Relaxed structures: Y4N2S2Se

One point defect at a time was put into Y4N2S2Se: N vacancy; Se-on-S antisite. The perfect cell has 27 atoms. Its lattice was held, and the atoms relaxed.

Y4N2S2Se (C2/m), relaxed in r2SCAN:
{"group": "C2/m", "cell": {"a": 12.992, "b": 3.854, "c": 10.015, "beta": 128.26}, "sites": [["N", "4i", 0.1437, 0.5, 0.3636], ["S", "4i", 0.1746, 0, 0.7822], ["Se", "2a", 0, 0, 0], ["Y", "4i", 0.0622, 0.5, 0.8453], ["Y", "4i", 0.2411, 0, 0.3551]]}

Y4N2S2Se (C2/m), relaxed in PBEsol:
{"group": "C2/m", "cell": {"a": 12.834, "b": 3.812, "c": 9.934, "beta": 128.39}, "sites": [["N", "4i", 0.1441, 0.5, 0.3628], ["S", "4i", 0.1763, 0, 0.784], ["Se", "2a", 0, 0, 0], ["Y", "4i", 0.0641, 0.5, 0.8481], ["Y", "4i", 0.2416, 0, 0.3548]]}

A neutral N vacancy in Y4N2S2Se (C2/m), 27-atom cell, relaxed in r2SCAN:
26
Lattice="6.4959 -5.7808 0.0103 -6.4959 -5.7808 -0.0103 -0.2823 -5.7808 -7.8647" pbc="T T T"
Se -0.285 -5.781 -7.86
Y -2.034 -11.562 -6.693
Y -2.016 -7.72 -6.659
Y 4.48 -9.622 -6.649
S 2.572 -11.562 -6.165
S -3.918 -9.632 -6.176
S 2.578 -7.71 -6.166
Y 0.656 -13.49 -5.081
Y 0.656 -9.633 -5.081
Y 0.652 -5.781 -5.149
N -0.674 -11.562 -5.023
N 5.835 -9.684 -4.952
N -0.661 -7.658 -4.962
N 0.377 -9.653 -2.876
N -6.119 -7.69 -2.887
Y -0.94 -11.562 -2.82
Y -1.018 -7.847 -2.778
Y -1.018 -3.714 -2.778
S -2.824 -5.781 -1.758
S -2.872 -9.663 -1.71
S 3.623 -7.679 -1.7
Y 1.758 -9.645 -1.212
Y -4.738 -7.698 -1.222
Y 1.879 -5.781 -0.966
Se -0.002 -7.702 -0.032
Se -0.002 -3.86 -0.032

A neutral N vacancy in Y4N2S2Se (C2/m), 27-atom cell, relaxed in PBEsol:
26
Lattice="6.417 -5.7185 -0.008 -6.417 -5.7185 0.008 -0.2569 -5.7185 -7.7859" pbc="T T T"
Se 6.154 -11.437 -7.791
Y -1.996 -11.437 -6.643
Y 4.44 -9.516 -6.618
Y -1.977 -7.639 -6.61
S 2.555 -11.437 -6.101
S -3.864 -9.528 -6.12
S 2.553 -7.627 -6.128
Y 0.67 -5.718 -5.112
Y 0.668 -13.344 -5.036
N -0.643 -11.437 -4.976
Y 0.668 -9.529 -5.036
N 5.788 -9.583 -4.921
N -0.629 -7.572 -4.913
Y -0.93 -11.437 -2.787
N 0.371 -9.548 -2.843
N -6.046 -7.608 -2.835
Y -1.012 -7.769 -2.746
Y -1.012 -3.668 -2.746
S -2.828 -9.563 -1.679
S 3.589 -7.592 -1.687
S -2.77 -5.718 -1.721
Y 1.748 -9.541 -1.182
Y -4.669 -7.614 -1.175
Y 1.871 -5.718 -0.927
Se -0.004 -7.617 -0.033
Se -0.004 -3.82 -0.033

A neutral Se-on-S antisite in Y4N2S2Se (C2/m), 27-atom cell, relaxed in r2SCAN:
27
Lattice="6.4959 -5.7808 0.0103 -6.4959 -5.7808 -0.0103 -0.2823 -5.7808 -7.8647" pbc="T T T"
Se -0.285 -13.489 -7.863
Se -0.296 -9.616 -7.859
Se -0.296 -5.799 -7.859
Y -2.05 -11.56 -6.653
Y 4.445 -9.636 -6.642
Y -2.056 -7.708 -6.621
S 2.595 -7.708 -6.152
S 2.593 -11.557 -6.136
S -3.903 -9.639 -6.146
Y 0.65 -13.489 -5.077
Y 0.655 -9.629 -5.07
Y 0.655 -5.787 -5.07
N -0.663 -11.555 -5.017
N 5.832 -9.641 -5.007
N -0.667 -7.708 -4.994
N 0.389 -9.637 -2.858
N -6.088 -7.708 -2.879
N 0.389 -5.778 -2.858
Y -0.91 -11.549 -2.811
Y -0.924 -7.708 -2.786
Y -0.91 -3.866 -2.811
Se 3.615 -7.708 -1.771
S -2.873 -9.631 -1.71
S -2.873 -5.784 -1.71
Y 1.733 -9.673 -1.192
Y -4.72 -7.708 -1.228
Y 1.733 -5.743 -1.192

A neutral Se-on-S antisite in Y4N2S2Se (C2/m), 27-atom cell, relaxed in PBEsol:
27
Lattice="6.417 -5.7185 -0.008 -6.417 -5.7185 0.008 -0.2569 -5.7185 -7.7859" pbc="T T T"
Se -0.26 -13.343 -7.783
Se -0.274 -9.51 -7.78
Se -0.274 -5.74 -7.78
Y -2.013 -11.435 -6.603
Y 4.404 -9.532 -6.611
Y -2.021 -7.625 -6.568
S 2.567 -11.432 -6.096
S -3.85 -9.536 -6.088
S 2.57 -7.625 -6.113
Y 0.664 -13.343 -5.032
N -0.63 -11.43 -4.972
Y 0.67 -9.524 -5.024
N 5.787 -9.538 -4.98
Y 0.67 -5.725 -5.024
N -0.634 -7.625 -4.948
Y -0.898 -11.424 -2.779
N 0.384 -9.532 -2.825
N -6.018 -7.625 -2.828
Y -0.912 -7.625 -2.752
N 0.384 -5.718 -2.825
Y -0.898 -3.826 -2.779
Se 3.583 -7.625 -1.752
S -2.822 -9.528 -1.672
S -2.822 -5.721 -1.672
Y 1.721 -9.57 -1.161
Y -4.653 -7.625 -1.182
Y 1.721 -5.679 -1.161
